Relaxed point defects in Rb3AlO3 (P21/c)

Each is one defect in a periodic cell, named by the atoms that it adds and removes. Nearby atoms may have rearranged, and its site needn't be the most stable one. Unless it was free, the lattice is the bulk crystal's, which may come from another functional.

F in place of one O atom (Al12FO35Rb36, charge +1), loosely relaxed in r2SCAN:
84
Lattice="0 -11.8664 0 -1.4866 0 -12.4506 10.6915 0 -6.5952" pbc="T T T"
Rb 8.787 -3.941 -18.659
O 7.345 -7.316 -17.641
Rb 8.023 -9.92 -16.247
Rb 9.334 -6.581 -15.865
Al 5.005 -11.272 -15.822
Rb 5.951 -5.262 -15.837
Rb 7.305 -1.967 -15.485
O 4.47 -1.11 -15.471
Rb 2.987 -3.61 -14.968
O 5.758 -10.438 -14.47
O 9.481 -0.785 -14.425
O 1.86 -0.703 -14.171
O 4.276 -6.658 -14.125
O 8.049 -4.547 -14.116
Rb 3.175 -9.591 -13.399
Rb 6.459 -7.892 -13.067
O 9.343 -7.056 -13.116
O 1.658 -7.019 -12.79
Rb 7.839 -11.204 -12.728
Al 8.801 -5.355 -12.748
Rb 4.499 -0.647 -12.688
Al 3.454 -6.525 -12.61
Al 1.22 -5.317 -12.586
Rb 0.183 -11.192 -12.476
O 2.895 -4.802 -12.26
Rb 5.801 -3.974 -12.306
Rb 9.085 -2.296 -11.972
Rb 1.524 -2.202 -11.777
O 4.192 -7.328 -11.251
O 7.939 -5.219 -11.249
O 2.782 -11.181 -10.986
F 0.358 -5.168 -11.034
O 6.517 -1.428 -10.912
O -1.093 -1.491 -10.68
Rb 9.314 -8.232 -10.486
Rb 1.684 -8.302 -10.182
O 7.801 -10.743 -9.94
Rb 4.947 -9.957 -9.917
Al 9.549 -11.275 -9.724
O 0.169 -10.791 -9.688
Al 7.27 -0.579 -9.571
Al 1.926 -11.31 -9.478
Rb 6.34 -6.659 -9.526
Rb 2.999 -5.269 -9.467
O 9.021 -1.111 -9.355
Al -0.356 -0.628 -9.334
Rb 4.269 -1.94 -9.123
O 1.402 -1.147 -9.12
Rb 7.526 -3.64 -8.84
Rb -0.081 -3.613 -8.509
O 10.312 -10.438 -8.381
O 2.675 -10.452 -8.142
O 6.408 -0.691 -8.066
O 8.9 -6.637 -8.043
O 1.224 -6.612 -7.873
O 4.986 -4.53 -7.738
Rb 7.712 -9.578 -7.308
Rb 0.117 -9.594 -7.045
Rb 3.417 -7.869 -6.789
O 6.292 -7.045 -6.723
Rb 9.009 -0.638 -6.572
Al 8.042 -6.508 -6.537
Rb 4.733 -11.183 -6.358
Al 5.75 -5.342 -6.383
Al 0.406 -6.512 -6.335
Rb 1.384 -0.679 -6.327
O 7.503 -4.803 -6.181
O -0.138 -4.819 -5.96
Rb 2.741 -3.962 -5.951
Rb 6.021 -2.269 -5.666
O 1.203 -7.341 -5.011
O 7.353 -11.123 -4.872
O 4.887 -5.201 -4.879
O -0.277 -11.154 -4.632
O 3.444 -1.419 -4.563
Rb 6.253 -8.241 -4.119
O 4.739 -10.736 -3.574
Rb 1.88 -9.93 -3.595
Rb 3.254 -6.644 -3.228
Rb -0.157 -5.249 -3.177
Al 4.205 -0.573 -3.225
Rb 1.173 -1.914 -2.792
O 1.828 -4.46 -1.325
Rb 0.295 -7.974 -0.436
